Relaxed crystal structures

La2AgZn3 (Fmmm), relaxed in r2SCAN:
{"group": "Fmmm", "cell": {"a": 7.374, "b": 9.306, "c": 16.163}, "sites": [["La", "8f", 0.25, 0.25, 0.25], ["La", "8g", 0.2404, 0, 0], ["Ag", "8i", 0, 0, 0.1681], ["Zn", "8i", 0, 0, 0.3374], ["Zn", "16m", 0, 0.2439, 0.4183]]}

LaZnSbO (P4/nmm), relaxed in r2SCAN:
{"group": "P4/nmm", "origin": 2, "cell": {"a": 4.226, "c": 9.601}, "sites": [["La", "2c", 0.25, 0.25, 0.3797], ["Zn", "2a", 0.75, 0.25, 0], ["Sb", "2c", 0.25, 0.25, 0.8222], ["O", "2b", 0.75, 0.25, 0.5]]}

LaZnSn (P63/mmc), relaxed in r2SCAN:
{"group": "P6_3/mmc", "cell": {"a": 4.584, "c": 17.318}, "sites": [["La", "2a", 0, 0, 0], ["La", "2b", 0, 0, 0.25], ["Zn", "4f", "1/3", "2/3", 0.1566], ["Sn", "4f", "1/3", "2/3", 0.617]]}

La3Pt4Zn4 (Immm), relaxed in r2SCAN:
{"group": "Immm", "cell": {"a": 4.133, "b": 7.521, "c": 14.45}, "sites": [["La", "2a", 0, 0, 0], ["La", "4j", 0.5, 0, 0.3727], ["Pt", "4h", 0, 0.2033, 0.5], ["Pt", "4i", 0, 0, 0.2181], ["Zn", "8l", 0, 0.3074, 0.3259]]}

La2Zn3Ge6 (Cmcm), relaxed in r2SCAN:
{"group": "Cmcm", "cell": {"a": 5.996, "b": 24.945, "c": 5.988}, "sites": [["La", "4c", 0, 0.1061, 0.25], ["La", "4c", 0, 0.3936, 0.25], ["Zn", "4c", 0, 0.6616, 0.25], ["Zn", "8e", 0.2405, 0, 0], ["Ge", "4c", 0, 0.5585, 0.25], ["Ge", "4c", 0, 0.9359, 0.25], ["Ge", "16h", 0.2123, 0.2021, 0.5371]]}

La2Zn6Ge3 (P-62m), relaxed in r2SCAN:
{"group": "P-62m", "cell": {"a": 7.662, "c": 4.13}, "sites": [["La", "2c", "1/3", "2/3", 0], ["Zn", "3f", 0.1875, 0, 0], ["Zn", "3g", 0.7109, 0, 0.5], ["Ge", "3g", 0.3771, 0, 0.5]]}

La3Pd4Zn4 (Immm), relaxed in r2SCAN:
{"group": "Immm", "cell": {"a": 4.189, "b": 7.457, "c": 14.436}, "sites": [["La", "2a", 0, 0, 0], ["La", "4j", 0.5, 0, 0.37], ["Pd", "4h", 0, 0.1978, 0.5], ["Pd", "4i", 0, 0, 0.2159], ["Zn", "8l", 0, 0.3097, 0.327]]}

La2Zn5Pb (Cmcm), relaxed in r2SCAN:
{"group": "Cmcm", "cell": {"a": 4.542, "b": 16.889, "c": 9.172}, "sites": [["La", "4a", 0, 0, 0], ["La", "4c", 0, 0.2072, 0.25], ["Zn", "4c", 0, 0.3934, 0.25], ["Zn", "8f", 0, 0.1854, 0.6097], ["Zn", "8f", 0, 0.341, 0.5113], ["Pb", "4c", 0, 0.5556, 0.25]]}

LaZnGa (P63/mmc), relaxed in r2SCAN:
{"group": "P6_3/mmc", "cell": {"a": 4.491, "c": 8.06}, "sites": [["La", "2a", 0, 0, 0], ["Zn", "2c", "1/3", "2/3", 0.25], ["Ga", "2d", "1/3", "2/3", 0.75]]}

LaZnTl (P63/mmc), relaxed in r2SCAN:
{"group": "P6_3/mmc", "cell": {"a": 4.753, "c": 8.046}, "sites": [["La", "2a", 0, 0, 0], ["Zn", "2c", "1/3", "2/3", 0.25], ["Tl", "2d", "1/3", "2/3", 0.75]]}

LaCdGa (P63/mmc), relaxed in r2SCAN:
{"group": "P6_3/mmc", "cell": {"a": 4.729, "c": 7.966}, "sites": [["La", "2a", 0, 0, 0], ["Cd", "2c", "1/3", "2/3", 0.25], ["Ga", "2d", "1/3", "2/3", 0.75]]}
